Relaxed structures from a DFT study of CH3NCH adsorbed on Si-terminated CoSi2(111)

They can include metastable forms and reference structures, such as a clean host or a free molecule. Learned potentials proposed many of the starting structures, and made any amorphous part.

A slab (C2Co36H4NSi72), relaxed in rev-vdW-DF2 with the first 54 atoms held:
115
Lattice="11.3475 0 0 -5.6737 9.8272 0 0 0 27.5" pbc="T T F"
Si 0 2.184 6
Si 3.783 2.184 6
Si 7.565 2.184 6
Si -1.891 5.46 6
Si 1.891 5.46 6
Si 5.674 5.46 6
Si -3.782 8.735 6
Si 0 8.735 6
Si 3.783 8.735 6
Co 1.891 1.092 6.772
Co 5.674 1.092 6.772
Co 9.456 1.092 6.772
Co 0 4.368 6.772
Co 3.783 4.368 6.772
Co 7.565 4.368 6.772
Co -1.891 7.643 6.772
Co 1.891 7.643 6.772
Co 5.674 7.643 6.772
Si 0 0 7.544
Si 3.783 0 7.544
Si 7.565 0 7.544
Si -1.891 3.276 7.544
Si 1.891 3.276 7.544
Si 5.674 3.276 7.544
Si -3.783 6.552 7.544
Si 0 6.552 7.544
Si 3.783 6.552 7.544
Si 1.891 1.092 9.088
Si 5.674 1.092 9.088
Si 9.456 1.092 9.088
Si 0 4.368 9.088
Si 3.783 4.368 9.088
Si 7.565 4.368 9.088
Si -1.891 7.643 9.088
Si 1.891 7.643 9.088
Si 5.674 7.643 9.088
Co 0 0 9.861
Co 3.783 0 9.861
Co 7.565 0 9.861
Co -1.891 3.276 9.861
Co 1.891 3.276 9.861
Co 5.674 3.276 9.861
Co -3.783 6.552 9.861
Co 0 6.552 9.861
Co 3.783 6.552 9.861
Si 0 2.184 10.633
Si 3.783 2.184 10.633
Si 7.565 2.184 10.633
Si -1.891 5.46 10.633
Si 1.891 5.46 10.633
Si 5.674 5.46 10.633
Si -3.782 8.735 10.633
Si 0 8.735 10.633
Si 3.783 8.735 10.633
Si -1.87 3.251 12.196
Si 1.928 3.251 12.196
Si 5.701 3.257 12.185
Si -3.75 6.535 12.188
Si 0.031 6.54 12.191
Si 3.812 6.535 12.188
Si -5.643 9.809 12.189
Si -1.856 9.812 12.194
Si 1.916 9.811 12.193
Co 0.027 2.164 12.941
Co -1.859 5.445 12.928
Co 1.916 5.445 12.929
Co 5.702 5.446 12.936
Co -3.754 8.721 12.934
Co 0.027 8.719 12.941
Co 3.81 8.721 12.932
Co 3.819 2.162 12.958
Co 7.58 2.162 12.955
Si 1.918 1.079 13.719
Si 9.473 1.079 13.716
Si 0.022 4.354 13.708
Si 3.808 4.354 13.694
Si 7.586 4.354 13.693
Si -1.87 7.63 13.715
Si 1.916 7.631 13.713
Si 5.696 7.636 13.7
Si 5.696 1.07 13.755
Si -1.871 5.451 15.238
Si 1.915 5.45 15.241
Si 5.694 5.485 15.243
Si -3.771 8.718 15.239
Si 3.813 8.719 15.237
Si 0.022 2.171 15.257
Si 3.832 2.165 15.278
Si 7.555 2.164 15.276
Si 0.02 8.712 15.255
Co 1.92 1.088 16.027
Co 9.465 1.089 16.023
Co 0.02 4.362 16.013
Co 3.804 4.361 15.986
Co 7.583 4.361 15.983
Co -1.87 7.626 16.027
Co 1.908 7.627 16.023
Co 5.693 7.651 16.01
Co 5.69 1.025 16.153
Si 0.013 0.003 16.703
Si -1.873 3.283 16.665
Si 1.901 3.282 16.674
Si 5.692 3.355 16.7
Si -3.774 6.539 16.688
Si 0.014 6.529 16.693
Si 3.802 6.54 16.689
Si -1.945 9.775 16.687
Si 1.974 9.777 16.681
C 5.691 1.322 18.038
N 5.696 2.601 18.364
H 5.693 0.605 18.881
C 5.707 3.163 19.707
H 4.817 3.794 19.849
H 6.604 3.787 19.837
H 5.709 2.353 20.449

A slab (C2Co36H4NSi72), relaxed in rev-vdW-DF2 with the first 54 atoms held:
115
Lattice="11.3475 0 0 -5.6737 9.8272 0 0 0 27.5" pbc="T T F"
Si 0 2.184 6
Si 3.783 2.184 6
Si 7.565 2.184 6
Si -1.891 5.46 6
Si 1.891 5.46 6
Si 5.674 5.46 6
Si -3.782 8.735 6
Si 0 8.735 6
Si 3.783 8.735 6
Co 1.891 1.092 6.772
Co 5.674 1.092 6.772
Co 9.456 1.092 6.772
Co 0 4.368 6.772
Co 3.783 4.368 6.772
Co 7.565 4.368 6.772
Co -1.891 7.643 6.772
Co 1.891 7.643 6.772
Co 5.674 7.643 6.772
Si 0 0 7.544
Si 3.783 0 7.544
Si 7.565 0 7.544
Si -1.891 3.276 7.544
Si 1.891 3.276 7.544
Si 5.674 3.276 7.544
Si -3.783 6.552 7.544
Si 0 6.552 7.544
Si 3.783 6.552 7.544
Si 1.891 1.092 9.088
Si 5.674 1.092 9.088
Si 9.456 1.092 9.088
Si 0 4.368 9.088
Si 3.783 4.368 9.088
Si 7.565 4.368 9.088
Si -1.891 7.643 9.088
Si 1.891 7.643 9.088
Si 5.674 7.643 9.088
Co 0 0 9.861
Co 3.783 0 9.861
Co 7.565 0 9.861
Co -1.891 3.276 9.861
Co 1.891 3.276 9.861
Co 5.674 3.276 9.861
Co -3.783 6.552 9.861
Co 0 6.552 9.861
Co 3.783 6.552 9.861
Si 0 2.184 10.633
Si 3.783 2.184 10.633
Si 7.565 2.184 10.633
Si -1.891 5.46 10.633
Si 1.891 5.46 10.633
Si 5.674 5.46 10.633
Si -3.782 8.735 10.633
Si 0 8.735 10.633
Si 3.783 8.735 10.633
Si -1.865 3.282 12.194
Si 1.912 3.26 12.188
Si 5.706 3.259 12.186
Si -3.753 6.545 12.184
Si 0.026 6.545 12.188
Si 3.812 6.537 12.189
Si -5.649 9.803 12.197
Si -1.866 9.808 12.193
Si 1.918 9.802 12.193
Co 0.016 2.169 12.933
Co 3.806 2.172 12.927
Co 7.597 2.163 12.931
Co 1.913 5.448 12.927
Co 5.707 5.448 12.936
Co 0.021 8.723 12.941
Co 3.803 8.711 12.944
Co -1.866 5.476 12.97
Co -3.755 8.719 12.957
Si 1.908 1.081 13.703
Si 5.694 1.083 13.71
Si 9.476 1.068 13.714
Si 0.018 4.358 13.691
Si 3.801 4.361 13.693
Si 7.588 4.352 13.686
Si 1.902 7.624 13.729
Si 5.695 7.626 13.725
Si -1.869 7.657 13.77
Si -0.002 2.168 15.244
Si 3.798 2.189 15.226
Si 7.592 2.163 15.244
Si 1.93 5.419 15.227
Si 5.66 5.421 15.237
Si 0.037 8.73 15.244
Si -1.884 5.494 15.274
Si -3.773 8.714 15.268
Si 3.798 8.676 15.265
Co 9.469 1.044 16.019
Co 1.875 1.09 16.004
Co 5.712 1.079 16.021
Co 3.794 4.344 16.005
Co 7.583 4.348 15.975
Co -0.005 4.353 15.987
Co 1.866 7.589 16.048
Co 5.718 7.589 16.036
Co -1.849 7.775 16.141
Si 3.777 0.167 16.656
Si 9.462 3.239 16.654
Si 1.883 3.267 16.674
Si 5.689 3.261 16.677
Si 0.012 6.454 16.74
Si 3.788 6.533 16.709
Si 1.916 9.797 16.69
Si 5.679 9.796 16.689
Si 7.573 6.456 16.773
N -1.168 7.13 18.04
C -2.548 7.226 17.966
H -2.967 7.934 18.7
H 0.534 8.032 18.918
C -0.539 7.918 19.122
H -1.001 8.915 19.196
H -0.673 7.372 20.067
